Relaxed surfaces of NbMnPd6 (P4/mmm)

Miller indices refer to the conventional cell with roughly a = 3.9 Å, c = 7.9 Å. A slab's termination, or an adsorbate's site, needn't be the most stable one. Unless it was free, the lattice is the bulk crystal's, which may come from another functional.

A (001) slab with Nb2Pd10 beyond the crystal's formula (Mn2Nb4Pd22), relaxed in r2SCAN:
28
Lattice="3.9573 0 0 0 7.9147 0 0 0 26.3176" pbc="T T F"
Pd 1.979 0 7.449
Pd 0 1.979 7.449
Pd 1.979 3.957 7.449
Pd 0 5.936 7.449
Nb 0 0 9.297
Pd 1.979 1.979 9.286
Nb 0 3.957 9.297
Pd 1.979 5.936 9.286
Pd 1.979 0 11.192
Pd 0 1.979 11.195
Pd 1.979 3.957 11.192
Pd 0 5.936 11.195
Pd 0 0 13.159
Mn 1.979 1.979 13.159
Pd 0 3.957 13.159
Mn 1.979 5.936 13.159
Pd 1.979 0 15.125
Pd 0 1.979 15.123
Pd 1.979 3.957 15.125
Pd 0 5.936 15.123
Nb 0 0 17.02
Pd 1.979 1.979 17.032
Nb 0 3.957 17.02
Pd 1.979 5.936 17.032
Pd 1.979 0 18.869
Pd 0 1.979 18.869
Pd 1.979 3.957 18.869
Pd 0 5.936 18.869

A (001) slab with Nb4Pd18 beyond the crystal's formula (Mn4Nb8Pd42), relaxed in r2SCAN:
54
Lattice="3.9573 0 0 0 15.8294 0 0 0 26.3176" pbc="T T F"
Pd 0 2.011 7.446
Pd 0 13.819 7.446
Pd 1.979 0 7.454
Pd 1.979 4.036 7.482
Pd 0 6.042 7.484
Pd 0 9.789 7.484
Pd 1.979 11.794 7.482
Pd 1.979 6.092 9.248
Pd 1.979 9.738 9.248
Nb 0 0.001 9.291
Pd 1.979 1.998 9.27
Nb 0 3.977 9.296
Nb 0 11.854 9.296
Pd 1.979 13.832 9.27
Nb 0 7.915 9.373
Pd 1.979 0 11.178
Pd 0 1.983 11.184
Pd 1.979 3.978 11.166
Pd 0 5.924 11.198
Pd 1.979 7.915 11.239
Pd 0 9.907 11.198
Pd 1.979 11.853 11.166
Pd 0 13.847 11.184
Pd 0 0 13.159
Mn 1.979 1.98 13.159
Pd 0 3.941 13.159
Mn 1.979 5.912 13.159
Pd 0 7.915 13.159
Mn 1.979 9.917 13.159
Pd 0 11.89 13.159
Mn 1.979 13.849 13.159
Pd 1.979 0 15.139
Pd 0 1.983 15.134
Pd 0 5.924 15.119
Pd 1.979 7.915 15.078
Pd 0 9.907 15.119
Pd 0 13.847 15.134
Pd 1.979 3.978 15.151
Pd 1.979 11.853 15.151
Nb 0 7.915 16.945
Nb 0 0.001 17.027
Pd 1.979 1.998 17.048
Nb 0 3.977 17.021
Nb 0 11.854 17.021
Pd 1.979 13.832 17.048
Pd 1.979 6.092 17.07
Pd 1.979 9.738 17.07
Pd 1.979 4.036 18.836
Pd 0 6.042 18.834
Pd 0 9.789 18.834
Pd 1.979 11.794 18.836
Pd 1.979 0 18.863
Pd 0 2.011 18.871
Pd 0 13.819 18.871

A (001) slab with Nb2Pd8 beyond the crystal's formula (Mn6Nb8Pd44), relaxed in r2SCAN:
58
Lattice="3.9573 0 0 0 15.8294 0 0 0 30.2664" pbc="T T F"
Mn 1.979 13.85 7.717
Pd 0 13.852 9.341
Pd 1.979 0.043 9.382
Pd 0 1.981 9.413
Pd 1.979 3.956 9.422
Pd 0 5.937 9.421
Pd 1.979 7.918 9.425
Pd 0 9.892 9.417
Pd 1.979 11.831 9.385
Nb 0 0.01 11.254
Pd 1.979 1.98 11.272
Nb 0 3.957 11.265
Pd 1.979 5.935 11.258
Nb 0 7.918 11.268
Pd 1.979 9.894 11.276
Nb 0 11.863 11.258
Pd 1.979 13.853 11.27
Pd 0 1.976 13.169
Pd 1.979 3.959 13.169
Pd 0 5.934 13.17
Pd 1.979 7.91 13.169
Pd 0 9.897 13.174
Pd 1.979 11.882 13.162
Pd 0 13.853 13.163
Pd 1.979 15.825 13.161
Pd 0 0 15.133
Mn 1.979 1.974 15.132
Pd 0 3.954 15.131
Mn 1.979 5.932 15.136
Pd 0 7.915 15.133
Mn 1.979 9.898 15.13
Pd 0 11.876 15.135
Mn 1.979 13.856 15.134
Pd 1.979 0.005 17.105
Pd 0 1.977 17.103
Pd 1.979 3.948 17.104
Pd 0 5.933 17.092
Pd 1.979 7.92 17.097
Pd 0 9.896 17.096
Pd 1.979 11.871 17.097
Pd 0 13.854 17.097
Pd 1.979 1.977 18.996
Nb 0 3.967 19.008
Pd 1.979 5.936 18.99
Nb 0 7.912 18.998
Pd 1.979 9.894 19.008
Nb 0 11.873 19.001
Pd 1.979 13.85 18.994
Nb 0 15.82 19.012
Pd 0 5.937 20.849
Pd 1.979 7.912 20.841
Pd 0 9.893 20.845
Pd 1.979 11.874 20.844
Pd 0 1.979 20.924
Pd 1.979 3.999 20.88
Pd 0 13.849 20.853
Pd 1.979 15.787 20.884
Mn 1.979 1.98 22.549
